Relaxed point defects in La4O4SeS2 (Amm2)

Each is one defect in a periodic cell, named by the atoms that it adds and removes. Nearby atoms may have rearranged, and its site needn't be the most stable one. Unless it was free, the lattice is the bulk crystal's, which may come from another functional.

Se in place of one O atom (La20O19S10Se6, charge -2), loosely relaxed in r2SCAN:
55
Lattice="-8.5313 -2.0338 6.513 -8.5313 -2.0338 -6.513 8.5313 -8.1352 0" pbc="T T T"
La -4.233 -6.181 -6.457
O -4.202 -4.114 -5.183
O -4.238 -8.213 -5.073
La -2.018 -8.206 -4.06
La -6.279 -4.09 -4.121
La -10.104 -3.981 -3.895
Se -0.375 -6.11 -2.459
Se -8.55 -6.206 -2.433
Se -8.029 -2.098 -2.449
S -3.311 -6.117 -2.062
S -5.124 -2.048 -2.006
S -5.501 -6.142 -1.923
S -2.964 -2.04 -1.89
S -2.659 -10.1 -1.668
S 2.721 -6.103 -1.678
S -6.28 -10.159 -1.632
La -0.071 -8.148 -0.079
La -12.782 -4.001 -0.052
La -8.424 -8.2 0.034
La -4.278 -8.201 0.009
La 4.281 -8.014 0.017
La -4.251 -4.156 0.047
La -8.561 -4.082 -0.022
La 0.099 -4.126 -0.017
La -16.892 -4.037 0.024
O -2.001 -4.107 1.024
O -0.139 -10.167 1.148
O -10.607 -8.219 1.052
O -2.158 -8.093 1.098
O 6.594 -8.119 1.12
O -8.522 -6.13 1.148
O -14.818 -4.077 1.146
O -10.672 -4.112 1.108
O -6.508 -4.071 1.09
O 0.2 -2.049 1.144
O 1.986 -8.174 1.16
O -6.375 -8.112 1.23
O 0.02 -6.149 1.18
O 2.187 -4.13 1.179
O -8.431 -10.182 1.267
O -4.283 -10.17 1.384
O -4.288 -6.067 1.364
Se -4.231 -1.992 1.954
La -2.087 -6.054 2.348
La -2.178 -10.208 2.352
La -10.597 -6.154 2.351
La 2.064 -6.174 2.412
La -6.468 -6.079 2.423
La -6.393 -10.146 2.491
La -6.882 -1.992 2.595
Se -8.483 -4.117 4.079
Se -0.705 -8.179 4.256
S -3.094 -8.156 4.42
S -5.32 -4.112 4.567
S -3.167 -4.122 4.557

Se in place of one O atom (La20O19S10Se6, charge -4), loosely relaxed in r2SCAN:
55
Lattice="-8.5313 -2.0338 6.513 -8.5313 -2.0338 -6.513 8.5313 -8.1352 0" pbc="T T T"
O -4.439 -4.143 -5.25
O -2.314 -6.072 -5.247
O -4.301 -8.136 -5.116
La -6.53 -4.031 -4.165
La -2.181 -8.128 -4.023
Se -0.222 -5.817 -2.607
Se 0.109 -10.139 -2.531
Se -8.167 -6.12 -2.545
S -4.925 -2.138 -2.483
S -5.262 -10.169 -2.11
S -5.343 -6.124 -2.077
S 2.969 -6.581 -2.034
S -3.148 -6.11 -1.881
S -2.938 -10.225 -1.807
S -11.084 -6.096 -1.503
S -1.927 -2.017 -1.542
La 0.553 -7.806 -0.524
La -8.87 -8.117 -0.058
La -8.915 -4.167 -0.121
La 4.408 -8.134 -0.004
La 8.293 -8.114 -0.043
La -12.926 -4.146 -0.046
La 4.226 -4.13 -0.035
La -4.33 -4.042 0.012
La -0.186 -4.036 0.03
La -4.412 -8.142 0.068
O -15.126 -4.113 0.9
O 2.023 -4.125 0.945
O -6.566 -4.017 0.945
O -6.614 -8.099 0.963
O 2.266 -8.127 0.963
O -0.098 -6.22 1.04
O -4.579 -10.235 1.228
O -8.73 -10.131 1.178
O -8.754 -6.023 1.156
O -0.133 -2.045 1.243
Se -0.431 -9.809 1.25
O 6.333 -8.161 1.322
O -4.445 -6.003 1.296
O -10.941 -4.065 1.287
O -2.218 -4.142 1.266
O -4.243 -2.07 1.335
O -2.839 -8.136 1.724
La -6.606 -6.091 2.235
La -6.659 -10.222 2.275
La 2.077 -6.081 2.345
La -6.346 -2 2.368
La -2.159 -6.185 2.482
La -10.907 -6.055 2.474
La -2.103 -2.077 2.516
La -2.855 -10.215 2.759
Se 0.665 -8.06 4.207
Se -7.719 -4.064 4.342
S -5.381 -4.143 4.286
S -2.365 -8.075 5.095

Se in place of one O atom (La20O19S10Se6, charge +3, atomic moments summing to 0.7 μB), loosely relaxed in r2SCAN:
55
Lattice="-8.5313 -2.0338 6.513 -8.5313 -2.0338 -6.513 8.5313 -8.1352 0" pbc="T T T"
La -0.017 -10.17 -6.439
La -4.283 -6.093 -6.406
O -0.027 -8.17 -5.232
O -4.337 -8.128 -5.124
O -4.239 -4.073 -5.112
La -2.158 -8.116 -4.077
La -6.417 -4.088 -4.067
Se -8.536 -6.121 -2.407
Se -0.003 -6.089 -2.403
S -3.87 -10.208 -2.205
S -4.529 -1.998 -2.214
S 3.153 -6.113 -1.959
S -11.672 -6.091 -1.937
S -5.343 -6.118 -1.944
S -3.197 -6.096 -1.936
Se -1.433 -10.174 -1.788
S -6.603 -10.169 -1.734
Se -7.177 -2.025 -1.736
S -2.251 -2.041 -1.728
La -0.033 -7.948 -0.003
La -8.542 -4.255 -0.009
La -0.032 -4.008 0.032
La -8.532 -8.186 0.05
La -4.275 -8.125 0.106
La 4.246 -8.122 0.137
La -12.825 -4.089 0.132
La -4.294 -4.08 0.091
O -2.148 -4.078 1.147
O 2.082 -4.051 1.139
O -2.066 -8.226 1.215
O 2.017 -8.207 1.236
O -10.656 -8.144 1.151
O -6.416 -8.123 1.152
O 6.377 -8.115 1.188
O -8.546 -6.147 1.209
O -0.023 -6.047 1.204
O -14.948 -4.089 1.206
O -10.602 -3.996 1.219
O -6.493 -3.993 1.191
O -0.012 -1.996 1.272
O -4.315 -10.15 1.37
O -4.281 -6.098 1.413
O -4.264 -2.061 1.369
La -6.483 -10.152 2.437
La -6.46 -6.13 2.446
La -2.11 -6.052 2.434
La 2.06 -6.063 2.441
La -2.096 -2.046 2.43
La -2.374 -10.218 2.547
La -10.62 -6.135 2.451
La -6.208 -2.016 2.544
Se -0.227 -8.211 4.047
Se -8.34 -3.961 4.028
S -3.23 -8.132 4.608
S -5.299 -4.071 4.576

Se in place of one O atom (La20O19S10Se6, charge +1, atomic moments summing to 0.7 μB), loosely relaxed in r2SCAN:
55
Lattice="-8.5313 -2.0338 6.513 -8.5313 -2.0338 -6.513 8.5313 -8.1352 0" pbc="T T T"
La -8.507 -2.035 -6.477
La -4.25 -6.106 -6.416
O 0.007 -8.177 -5.224
O -4.309 -8.14 -5.132
O -4.196 -4.068 -5.111
La -2.133 -8.122 -4.083
La -6.376 -4.087 -4.083
Se -8.445 -6.116 -2.419
Se -0.138 -6.082 -2.429
S -4.216 -10.195 -2.172
S -4.751 -2.01 -2.122
S -3.201 -6.103 -1.96
S -11.504 -6.094 -1.878
S -5.36 -6.119 -1.943
S 2.878 -6.105 -1.851
Se -7.352 -2.028 -1.873
S -6.452 -10.152 -1.766
Se -1.544 -10.179 -1.682
S -2.426 -2.061 -1.696
La -8.497 -8.207 0.04
La -0.025 -7.947 -0.034
La -8.527 -4.252 -0.026
La 0 -3.993 0.026
La 4.272 -8.153 0.114
La -4.246 -8.138 0.095
La -12.762 -4.064 0.127
La -4.242 -4.057 0.078
O -10.628 -8.156 1.14
O -6.462 -3.964 1.113
O 2.122 -4.049 1.128
O -2.06 -8.207 1.175
O 2.023 -8.245 1.22
O -6.387 -8.119 1.172
O 6.404 -8.119 1.198
O -8.514 -6.144 1.198
O 0.01 -6.056 1.197
O -14.899 -4.088 1.175
O -2.1 -4.077 1.158
O -10.564 -3.992 1.245
O 0.016 -1.996 1.27
O -4.275 -10.147 1.396
O -4.259 -6.092 1.395
O -4.213 -2.064 1.402
La -6.445 -10.148 2.439
La -6.431 -6.082 2.432
La -2.088 -6.086 2.443
La 2.075 -6.097 2.432
La -2.052 -2.052 2.434
La -10.574 -6.102 2.458
La -2.322 -10.208 2.623
La -6.181 -2.018 2.6
Se -8.132 -3.955 4.028
Se -0.584 -8.2 4.161
S -3.465 -8.135 4.495
S -5.149 -4.076 4.531

Se in place of one O atom (La20O19S10Se6, charge -1, atomic moments summing to 0.7 μB), loosely relaxed in r2SCAN:
55
Lattice="-8.5313 -2.0338 6.513 -8.5313 -2.0338 -6.513 8.5313 -8.1352 0" pbc="T T T"
La -4.243 -6.146 -6.383
O -4.25 -8.201 -5.065
O -4.219 -4.117 -5.102
La -2.006 -8.206 -4.076
La -6.337 -4.089 -4.11
La -10.143 -4.032 -3.907
Se -0.085 -6.123 -2.467
Se -8.458 -6.16 -2.435
Se -8.199 -2.056 -2.45
S -5.34 -6.136 -1.986
S -3.189 -6.13 -1.994
S -5.22 -2.036 -1.967
S -11.694 -6.16 -1.915
S 3.009 -6.092 -1.915
S -3.064 -2.048 -1.888
S -5.828 -10.156 -1.72
S -2.746 -10.144 -1.738
La -8.486 -8.18 0.005
La -4.29 -8.19 0.049
La -0.102 -8.141 -0.036
La -16.964 -4.058 -0.012
La -8.587 -4.077 -0.005
La 0.042 -4.111 -0.002
La -12.786 -4.031 0.019
La 4.268 -8.047 0.084
La -4.266 -4.165 0.076
O -0.16 -10.168 1.146
O -10.609 -8.205 1.113
O -2.178 -8.106 1.123
O 1.991 -8.146 1.107
O 6.556 -8.125 1.108
O -8.56 -6.127 1.14
O -14.876 -4.087 1.132
O -10.681 -4.107 1.148
O -6.526 -4.085 1.075
O -2.021 -4.091 1.083
O 2.146 -4.137 1.148
O 0.163 -2.045 1.135
O -8.468 -10.189 1.186
O -6.418 -8.113 1.159
O -0.014 -6.133 1.166
O -4.288 -10.171 1.425
O -4.295 -6.076 1.393
Se -4.257 -2.027 1.985
La -6.443 -10.17 2.427
La -2.176 -10.184 2.411
La 2.029 -6.183 2.427
La -10.579 -6.136 2.401
La -6.501 -6.07 2.39
La -2.087 -6.076 2.389
La -6.91 -1.983 2.607
Se -0.377 -8.158 4.075
Se -8.529 -4.127 4.076
S -3.352 -8.132 4.478
S -5.309 -4.134 4.59

Se in place of one O atom (La20O19S10Se6, charge -3, atomic moments summing to 0.7 μB), loosely relaxed in r2SCAN:
55
Lattice="-8.5313 -2.0338 6.513 -8.5313 -2.0338 -6.513 8.5313 -8.1352 0" pbc="T T T"
O -0.205 -8.114 -5.317
O -2.303 -6.08 -5.286
O -4.284 -8.117 -5.158
O -4.422 -4.13 -5.223
La -6.532 -4.066 -4.201
La -2.196 -8.127 -4.022
Se -0.219 -5.891 -2.62
Se -8.222 -6.133 -2.548
Se -8.358 -2.042 -2.473
S -5.246 -1.996 -2.289
S -5.3 -10.156 -2.147
S -5.368 -6.108 -2.082
S 3.044 -6.443 -2.037
S -3.179 -6.102 -1.916
S -2.663 -10.254 -1.736
S -11.199 -6.126 -1.598
S -2.134 -2.072 -1.541
La 0.591 -7.825 -0.501
La -8.916 -4.121 -0.086
La -8.852 -8.111 -0.05
La -4.405 -8.144 0.038
La 4.417 -8.143 -0.01
La 8.285 -8.144 -0.017
La -12.921 -4.133 -0.047
La -0.201 -4.052 0.001
La -4.337 -4.037 -0.01
O -15.125 -4.115 0.927
O 2.029 -4.116 0.935
O -6.612 -8.096 0.956
O 2.293 -8.113 0.986
O -0.07 -6.223 1.032
O -6.574 -4.017 0.954
O -8.767 -6.023 1.147
O -4.593 -10.233 1.226
O -2.216 -4.155 1.227
O -0.137 -2.065 1.225
Se -0.4 -9.77 1.331
O 6.333 -8.166 1.336
O -4.444 -5.997 1.295
O -10.945 -4.058 1.302
O -4.238 -2.084 1.343
O -2.84 -8.141 1.672
La -6.595 -6.094 2.242
La -6.667 -10.179 2.271
La 2.088 -6.057 2.321
La -2.198 -6.174 2.441
La -10.857 -6.084 2.445
La -6.319 -2.032 2.37
La -2.121 -2.108 2.507
La -2.855 -10.192 2.738
Se -7.808 -4.069 4.294
Se 0.857 -8.098 4.35
S -5.475 -4.132 4.358
S -2.161 -8.116 4.983
La -4.3 -6.161 6.447

Se in place of one S atom (La20O20S9Se6, charge -2), relaxed in r2SCAN:
55
Lattice="-8.5313 -2.0338 6.513 -8.5313 -2.0338 -6.513 8.5313 -8.1352 0" pbc="T T T"
La -4.2 -6.117 -6.474
O -4.228 -8.122 -5.149
O -4.199 -4.077 -5.144
La -2.052 -8.12 -4.179
La -6.369 -4.096 -4.109
Se -8.45 -6.084 -2.478
Se -0.198 -6.135 -2.461
S -3.187 -10.195 -2.159
Se -0.824 -10.191 -2.163
S -11.542 -6.083 -1.987
S -5.359 -6.113 -1.968
S -3.185 -6.128 -2.044
S -3.067 -2.058 -2.012
S 2.903 -6.095 -1.811
S -6.107 -10.186 -1.563
Se -6.455 -2.038 -1.641
La -8.394 -8.155 0.001
La -4.228 -8.185 0.041
La 0.129 -8.163 0.031
La 4.3 -8.166 0
La -8.39 -4.056 0.045
La 0.099 -4.08 -0.034
La -16.92 -4.039 -0.036
La -4.23 -4.023 -0.008
La -12.764 -4.03 0.06
O -2.06 -8.162 1.028
O -10.564 -8.14 1.031
O 6.485 -8.128 1.009
O -2.04 -4.073 1.019
O -10.576 -4.059 1.074
O 2.18 -4.069 1.117
O -8.431 -10.191 1.236
O -6.332 -8.123 1.198
O -8.434 -6.109 1.171
O 0.091 -6.112 1.179
O -14.87 -4.088 1.231
O -6.306 -4.085 1.17
O 0.095 -2.015 1.157
O 2.203 -8.127 1.26
O -4.203 -6.107 1.333
O -8.44 -2.029 1.287
O -4.216 -10.176 1.402
O -4.207 -2.045 1.351
La -2.051 -6.113 2.324
La -2.021 -2.051 2.305
La -2.033 -10.221 2.443
La -6.378 -10.139 2.448
La -10.536 -6.072 2.402
La -6.364 -6.103 2.442
La 2.142 -6.108 2.441
La -6.357 -2.033 2.47
Se -8.203 -4.07 4.064
Se -0.618 -8.11 4.193
S -3.225 -8.115 4.428
S -5.186 -4.059 4.5

Se in place of one S atom (La20O20S9Se6, charge -1, atomic moments summing to 0.7 μB), loosely relaxed in r2SCAN:
55
Lattice="-8.5313 -2.0338 6.513 -8.5313 -2.0338 -6.513 8.5313 -8.1352 0" pbc="T T T"
La -4.259 -6.085 -6.397
O -4.277 -8.113 -5.102
O -4.264 -4.057 -5.064
La -2.081 -8.132 -4.118
La -6.498 -4.067 -4.112
Se -0.355 -10.177 -2.452
Se -8.445 -6.098 -2.47
Se -0.001 -6.105 -2.479
S -3.309 -10.18 -2.022
S -5.295 -6.115 -1.986
S -3.145 -6.117 -1.965
S 3.163 -6.094 -1.965
S -5.503 -10.175 -1.9
S -11.582 -6.109 -1.918
S -2.848 -2.042 -1.796
Se -5.853 -2.039 -1.744
La 0.051 -8.167 -0.014
La -8.534 -8.128 -0.008
La -8.468 -4.058 -0.004
La -0.027 -4.057 -0.027
La -0.043 -0.014 -0.03
La -4.253 -8.159 0.115
La 4.273 -8.171 0.083
La -12.795 -4.07 0.132
La -4.24 -4.043 0.082
O -8.541 -10.174 1.139
O -2.082 -8.169 1.098
O -10.63 -8.108 1.117
O -6.426 -8.15 1.104
O 6.409 -8.126 1.102
O 0.012 -6.108 1.122
O -14.984 -4.077 1.119
O -10.614 -4.059 1.12
O -6.383 -4.096 1.125
O -2.098 -4.094 1.127
O 2.095 -4.053 1.085
O -0.016 -2.032 1.15
O 2.123 -8.121 1.159
O -8.517 -6.094 1.156
O -8.503 -2.046 1.177
O -4.267 -10.185 1.446
O -4.233 -6.133 1.411
O -4.256 -2.042 1.449
La -6.505 -10.178 2.399
La -2.034 -10.202 2.44
La -10.561 -6.057 2.435
La -6.438 -6.106 2.404
La -2.031 -6.121 2.392
La 2.052 -6.095 2.4
La -6.447 -2.041 2.425
La -2.07 -2.048 2.407
Se -0.087 -8.138 4.039
Se -8.252 -4.079 4.038
S -3.215 -8.123 4.535
S -5.226 -4.071 4.512

S in place of one La atom (La19O20S11Se5, charge +1), loosely relaxed in r2SCAN:
55
Lattice="-8.5313 -2.0338 6.513 -8.5313 -2.0338 -6.513 8.5313 -8.1352 0" pbc="T T T"
O -6.715 -2.015 -5.301
O -4.299 -8.1 -5.16
La -2.13 -8.145 -4.103
La -6.606 -3.955 -4.122
Se -8.458 -6.098 -2.476
Se 0.032 -6.109 -2.468
Se -0.02 -10.146 -2.428
S -5.352 -10.063 -2.03
S -3.22 -10.078 -2.001
S -5.292 -6.05 -2.016
S -3.135 -6.079 -1.957
S -5.332 -2.035 -1.962
S -3.181 -2.041 -1.971
La -8.421 -4.069 -0.063
La -0.01 -8.161 0.02
La -8.554 -8.129 -0.025
La -4.28 -8.099 -0.017
La 8.451 -8.133 -0.025
La -0.013 -4.051 0.007
La 4.248 -4.1 -0.008
La 4.237 -8.161 0.126
La -4.247 -4.053 0.112
S -12.319 -4.072 0.716
O -10.755 -4.079 1.016
O -8.645 -10.118 1.138
O -6.374 -8.229 1.069
O -2.189 -8.249 1.139
O 2.076 -8.15 1.117
O 6.371 -8.134 1.141
O -10.728 -8.014 1.143
O -0.012 -6.103 1.14
O -6.421 -4.085 1.083
O -2.112 -4.084 1.128
O 2.168 -3.955 1.08
O -8.526 -6.089 1.158
O -8.547 -2.085 1.189
O -0.082 -2.044 1.164
O -4.264 -6.142 1.362
O -4.282 -2.047 1.448
O -4.169 -10.932 1.529
O -12.703 -5.357 1.52
La -6.619 -10.265 2.387
La -6.418 -6.129 2.397
La -2.068 -6.101 2.409
La 2.057 -6.08 2.395
La -1.9 -10.111 2.544
La -10.417 -6.171 2.545
La -6.434 -2.04 2.473
La -2.096 -2.035 2.473
Se -0.024 -8.12 4.026
Se -8.534 -4.09 4.005
S -5.315 -8.185 4.503
S -3.16 -8.158 4.548
S -5.294 -4.18 4.468
S -3.162 -4.172 4.507

S in place of one La atom (La19O20S11Se5, charge +3), loosely relaxed in r2SCAN:
55
Lattice="-8.5313 -2.0338 6.513 -8.5313 -2.0338 -6.513 8.5313 -8.1352 0" pbc="T T T"
La -4.211 -6.14 -6.446
O -4.161 -8.206 -5.155
O -4.174 -4.146 -5.15
La -1.942 -8.001 -4.148
La -6.257 -4.054 -4.083
Se -8.56 -6.017 -2.499
Se 0.163 -6.049 -2.376
Se -0.716 -10.182 -2.282
S -3.006 -10.168 -2.172
S -4.081 -2.054 -2.194
S -5.212 -6.073 -1.992
S -3.067 -6.071 -1.968
S -6.136 -10.091 -1.775
S -6.141 -2.021 -1.681
La -8.422 -8.161 0.015
La 0.074 -8.136 0.048
La 0.089 -4.166 0
La -4.218 -8.108 0.052
La 4.203 -8.137 0.051
La -12.799 -4.083 0.111
La -8.451 -4.104 0.069
La -4.265 -4.072 0.113
S -0.371 -0.601 0.098
O 6.751 -8.416 0.628
O 0.031 -1.789 1.022
O -10.58 -8.093 1.084
O -6.329 -8.082 1.104
O -2.04 -8.127 1.132
O 2.143 -4.059 1.103
O -2.047 -4.036 1.081
O 2.163 -8.109 1.177
O 0.05 -6.105 1.191
O -10.595 -4.084 1.161
O -6.368 -4.081 1.237
O -8.48 -2.054 1.247
O -4.191 -10.123 1.261
O -8.495 -10.036 1.323
O -8.466 -6.08 1.258
O -4.184 -6.09 1.385
O -14.672 -4.121 1.402
O -4.208 -2.002 1.417
La -6.425 -10.19 2.333
La -2.101 -10.16 2.349
La -6.362 -6.155 2.425
La -10.572 -6.142 2.383
La -2.026 -6.099 2.39
La 2.13 -6.072 2.432
La -6.436 -2.025 2.45
La -2.144 -2.211 2.494
Se 0.2 -8.155 4.143
S -5.069 -8.172 4.43
S -3.38 -4.12 4.457
S -2.939 -8.171 4.619
S -5.509 -4.072 4.633
Se -9.124 -3.779 4.565

S in place of one La atom (La19O20S11Se5, charge -1), loosely relaxed in r2SCAN:
55
Lattice="-8.5313 -2.0338 6.513 -8.5313 -2.0338 -6.513 8.5313 -8.1352 0" pbc="T T T"
La -4.264 -6.116 -6.37
O -4.258 -8.172 -5.093
O -4.236 -4.111 -5.073
La -1.953 -8.066 -4.06
La -6.451 -3.978 -4.106
Se -8.518 -6.051 -2.519
Se -0.004 -6.069 -2.399
Se -8.585 -2.047 -2.41
S -3.207 -10.156 -1.998
S -5.362 -10.144 -1.98
S -5.322 -6.079 -1.986
S -3.172 -6.07 -1.95
S -3.315 -2.06 -1.988
S -11.687 -6.158 -1.927
S 3.193 -6.132 -1.949
S -5.454 -2.048 -1.881
La -8.515 -8.249 -0.028
La 0.008 -8.144 -0.008
La -8.512 -4.083 0.011
La -0.035 -4.027 -0.046
La -4.256 -8.147 0.122
La 4.243 -8.149 0.129
La -12.811 -4.051 0.15
La -4.274 -4.067 0.147
S -0.828 -0.643 0.138
O -10.639 -8.135 1.106
O -6.4 -8.139 1.082
O -2.078 -8.131 1.101
O 2.114 -8.138 1.092
O -8.515 -6.15 1.091
O 0 -6.053 1.083
O -10.62 -4.065 1.11
O -6.413 -4.066 1.123
O 2.045 -4.004 1.072
O -0.127 -1.816 1.1
O 6.529 -8.168 1.197
O -2.101 -4.02 1.151
O -8.522 -2.038 1.169
O -14.717 -4.076 1.347
O -4.193 -10.128 1.423
O -8.541 -10.007 1.351
O -4.241 -6.099 1.431
O -4.257 -2.017 1.509
La -6.517 -10.211 2.386
La -10.544 -6.105 2.385
La -6.492 -6.131 2.396
La -2.012 -6.121 2.412
La 2.021 -6.088 2.385
La -2.025 -10.169 2.451
La -6.535 -2.036 2.484
La -2.139 -2.119 2.582
Se -0.002 -8.062 3.938
Se -8.475 -4.165 3.944
S -5.31 -4.096 4.542
S -3.188 -8.147 4.556

S in place of one La atom (La19O20S11Se5, charge -3), relaxed in r2SCAN:
55
Lattice="-8.5313 -2.0338 6.513 -8.5313 -2.0338 -6.513 8.5313 -8.1352 0" pbc="T T T"
La -4.26 -5.98 -6.324
O -4.253 -8.086 -5.074
O -6.596 -1.966 -5.119
O -4.218 -4.467 -4.603
La -2.023 -8.097 -4.1
La -6.406 -4.017 -4.111
Se -8.48 -6.087 -2.482
Se 0.002 -6.089 -2.45
Se -0.033 -10.153 -2.406
S -5.326 -10.017 -2.056
S -3.196 -10.087 -2.024
S -5.322 -6.079 -1.895
S -3.18 -6.09 -1.888
S 3.178 -6.056 -1.901
S -5.348 -2.004 -1.873
S -3.194 -2.014 -1.892
S -14.21 -5.128 -0.575
La -8.542 -8.143 -0.047
La 0.03 -8.139 -0.002
La -16.975 -4.066 0.008
La -8.576 -4.049 0.023
La 0.005 -4.031 0.005
La -4.262 -8.203 0.127
La 4.287 -8.092 0.162
La -4.274 -4.066 0.171
O -8.548 -10.137 1.138
O -10.593 -8.13 1.07
O -6.463 -8.115 1.069
O -2.05 -8.129 1.056
O 2.125 -8.116 1.138
O 6.432 -8.108 1.13
O -8.502 -6.118 1.112
O 0.013 -6.09 1.143
O -6.426 -4.057 1.15
O -2.102 -4.066 1.121
O 2.07 -4.084 1.102
O 0.06 -10.14 1.175
O -10.479 -4.064 1.245
O -0.053 -2.029 1.176
O -4.264 -6.103 1.467
O -4.265 -2.012 1.475
O -4.269 -9.845 1.719
La -6.436 -10.151 2.437
La -2.11 -10.216 2.386
La -10.595 -6.053 2.429
La -6.52 -6.146 2.366
La -2.024 -6.137 2.379
La 2.066 -6.06 2.42
La -2.032 -1.994 2.446
La -6.487 -2.002 2.477
Se -0.024 -8.129 4.029
Se -8.521 -4.113 4.04
S -5.064 -4.199 4.294
S -2.954 -4.16 4.456
S -3.209 -8.098 4.585

S in place of one La atom (La19O20S11Se5, charge -5), loosely relaxed in r2SCAN:
55
Lattice="-8.5313 -2.0338 6.513 -8.5313 -2.0338 -6.513 8.5313 -8.1352 0" pbc="T T T"
La -4.246 -6.206 -6.406
O -4.251 -4.137 -5.152
O -4.232 -8.194 -5.041
La -6.415 -4.09 -4.156
La -1.999 -8.221 -4.072
Se -0.236 -6.153 -2.471
Se -8.533 -6.112 -2.502
Se -8.125 -2.063 -2.539
S -5.174 -2.038 -2.095
S -5.39 -6.08 -2.005
S -3.235 -6.091 -2.037
S -2.994 -2.069 -1.997
S 2.81 -6.132 -1.875
S -2.806 -10.135 -1.813
S -6.191 -9.564 -1.489
La -8.477 -8.174 -0.017
La 0.03 -8.219 -0.04
La 0.024 -4.111 -0.027
La -12.788 -4.035 -0.048
La -8.528 -4.038 -0.048
La 4.244 -8.193 0.109
La -4.208 -8.139 0.07
La -4.289 -4.007 0.109
O -6.443 -4.3 0.831
O 2.104 -7.975 0.912
O -0.225 -10.191 0.992
O -10.62 -8.225 1.075
O -2.124 -8.098 1.107
O 6.52 -8.106 1.084
O -8.578 -6.14 1.118
O -14.869 -4.087 1.088
O -10.674 -4.143 1.096
O -2.036 -4.081 1.079
O 2.121 -4.133 1.111
O 0.072 -2.032 1.084
O -8.444 -10.195 1.171
O -6.387 -8.079 1.212
O -0.017 -6.139 1.155
O -3.979 -2.028 1.238
O -4.247 -10.175 1.375
O -4.238 -6.06 1.398
La -6.407 -10.151 2.402
La -2.035 -10.202 2.355
La 2.039 -6.224 2.363
La -10.585 -6.134 2.362
La -2.077 -6.097 2.384
La -6.483 -6.024 2.35
La -2.01 -1.984 2.377
Se -8.512 -4.226 4.036
Se -0.751 -8.109 4.222
S 2.384 -9.469 4.307
S -3.485 -8.159 4.432
S -3.135 -4.16 4.54
S -5.266 -4.307 4.567
La -8.376 -2.024 6.387

S in place of one La atom (La19O20S11Se5, charge +2, atomic moments summing to 0.6 μB), loosely relaxed in r2SCAN:
55
Lattice="-8.5313 -2.0338 6.513 -8.5313 -2.0338 -6.513 8.5313 -8.1352 0" pbc="T T T"
O -6.706 -2.012 -5.308
O -4.297 -8.089 -5.149
La -2.106 -8.132 -4.117
La -6.611 -3.956 -4.123
Se -8.505 -6.105 -2.485
Se 0.027 -6.105 -2.475
Se -0.045 -10.159 -2.437
S -5.319 -10.204 -1.956
S -3.248 -10.187 -1.962
S -5.32 -6.105 -2.01
S -3.166 -6.121 -1.965
S -5.329 -2.042 -1.967
S -3.181 -2.04 -1.973
S -11.711 -6.076 -1.948
La -8.427 -4.077 -0.075
La -0.01 -8.157 -0.003
La -8.56 -8.126 -0.024
La -4.27 -8.11 0.033
La -0.012 -4.058 -0.014
La 4.251 -4.096 0.026
La 4.24 -8.147 0.103
La -4.253 -4.07 0.093
S -12.334 -4.067 0.746
O -10.763 -4.074 1.017
O -8.638 -10.118 1.135
O -6.376 -8.222 1.073
O 2.079 -8.144 1.109
O 6.372 -8.123 1.132
O -0.011 -6.104 1.134
O -6.424 -4.097 1.076
O -2.115 -4.09 1.113
O 2.164 -3.961 1.078
O -0.074 -2.044 1.138
O -2.176 -8.243 1.153
O -10.73 -8.018 1.152
O -8.535 -6.087 1.157
O -8.553 -2.086 1.171
O -4.266 -6.155 1.372
O -4.285 -2.048 1.416
O -4.168 -10.912 1.546
O -12.708 -5.358 1.542
La -6.62 -10.262 2.399
La -6.442 -6.14 2.389
La -2.05 -6.099 2.392
La 2.038 -6.072 2.371
La -6.448 -2.047 2.422
La -2.085 -2.033 2.422
La -1.886 -10.114 2.56
La -10.417 -6.168 2.553
Se 0.025 -8.104 4.02
Se -8.512 -4.086 4.008
S -5.292 -8.151 4.491
S -3.141 -8.114 4.55
S -5.258 -4.072 4.517
La -0.074 -10.158 6.472

S in place of one La atom (La19O20S11Se5, charge -2, atomic moments summing to 0.7 μB), relaxed in r2SCAN:
55
Lattice="-8.5313 -2.0338 6.513 -8.5313 -2.0338 -6.513 8.5313 -8.1352 0" pbc="T T T"
La -4.242 -6.065 -6.307
O -6.61 -1.979 -5.157
O -4.263 -8.109 -5.045
O -4.271 -4.382 -4.762
La -2.012 -8.106 -4.078
La -6.432 -4.023 -4.094
Se -8.477 -6.097 -2.481
Se 0.003 -6.102 -2.452
Se -0.032 -10.164 -2.416
S -5.277 -10.106 -2.011
S -3.181 -10.106 -1.983
S -11.433 -6.207 -2.001
S -5.325 -6.108 -1.916
S -3.182 -6.089 -1.907
S 3.196 -6.047 -1.91
S -5.342 -2.016 -1.878
S -3.19 -2.028 -1.886
S -14.107 -4.759 -0.757
La -8.55 -8.146 -0.034
La 0.019 -8.146 -0.014
La -17.028 -4.06 0.013
La -8.586 -4.057 0.021
La -0.019 -4.054 -0.007
La -4.26 -8.185 0.16
La 4.282 -8.116 0.172
La -4.28 -4.077 0.181
O -8.56 -10.143 1.146
O -10.605 -8.148 1.105
O -6.472 -8.111 1.076
O -2.053 -8.126 1.07
O 2.117 -8.12 1.139
O 6.424 -8.125 1.149
O -8.522 -6.121 1.123
O 0.015 -6.1 1.146
O -2.108 -4.075 1.135
O 2.067 -4.072 1.076
O 0.048 -10.145 1.164
O -10.487 -4.06 1.241
O -6.435 -4.069 1.163
O -0.037 -2.038 1.157
O -4.269 -6.104 1.488
O -4.267 -2.026 1.49
O -4.274 -9.851 1.716
La -6.44 -10.159 2.431
La -2.114 -10.223 2.387
La -6.541 -6.147 2.379
La -2.018 -6.147 2.391
La 2.043 -6.069 2.411
La -10.63 -6.041 2.399
La -6.515 -2.009 2.447
La -2.022 -2.015 2.444
Se 0.002 -8.136 4.035
Se -8.482 -4.117 4.058
S -5.003 -4.095 4.38
S -3.191 -8.115 4.593
